Cubic Mn7Ru from first principles

This crystal was derived from V7Ru (Im-3m; itself a constructed crystal) by replacing V by Mn.

How was it computed?
The geometry is from PBEsol (our DFT code, 420 eV cutoff) under symmetry constraints. Values from the hybrid HSE06 (our DFT code) and the machine-learned potential MACE-MPA-0 follow a separate relaxation.

Computing times, on virtual CPUs of a shared AMD EPYC server
Method | k-points | One run
PBEsol (our DFT code) | 9×9×9 | 52 s on 1 CPU
r2SCAN (VASP) | 9×9×9 | not given
rMS-RPBEl (VASP) | 9×9×9 | not given
HSE06 (our DFT code) | 7×7×7 | 53 s on 16 CPUs
MACE-MPA-0 | n/a | under 1 s on 1 CPU
One run is the wall time to compute the 8-atom cell from scratch, at fixed geometry with those k-points, plus any analysis of its bands, orbitals and charges, which differs between methods.

A machine-learned potential finds that this structure, once disturbed, distorts and gains at least 104 meV per atom. The formation energy's elemental references include antiferromagnetic fcc Mn. HSE06 tends to make a metal's bands too wide and its moments too large, so a GGA is often nearer to measurement. Bulk Mn7Ru was computed with parallel spins. At its relaxed geometry under PBEsol, the lower of two antiparallel starts ends within 15 meV per magnetic atom, so the true order is left open.

What does the calculation predict?
Formation energy (eV/atom): PBEsol gives 0.155, MACE-MPA-0 gives 0.039
Spin moment per atom (μB): PBEsol gives 1.07, HSE06 gives 3.73
Volume per atom (Å³): PBEsol gives 11.38, MACE-MPA-0 gives 11.78
Bulk modulus (GPa): PBEsol gives 184, MACE-MPA-0 gives 86

It has no band gap in PBEsol, and the states at the Fermi level are mainly Mn d. It has none in HSE06 either. The hybrid HISS in our DFT code has no result, as its electronic state failed the program's own checks.

What is known of its stability?
At 0 K, PBEsol finds it unstable, with imaginary vibration at the zone centre (down to 104i cm⁻¹). In PBEsol it is unstable against its elements.

Where are the atoms?
The crystal is cubic (Im-3m). Its primitive cell in POSCAR format:
Mn7Ru
1.0
-2.834 2.834 2.834
2.834 -2.834 2.834
2.834 2.834 -2.834
Mn Ru
7 1
Direct
0 0.5 0.5
0.5 0 0.5
0.5 0.5 0
0.5 0.5 0.5
0.5 0 0
0 0 0.5
0 0.5 0
0 0 0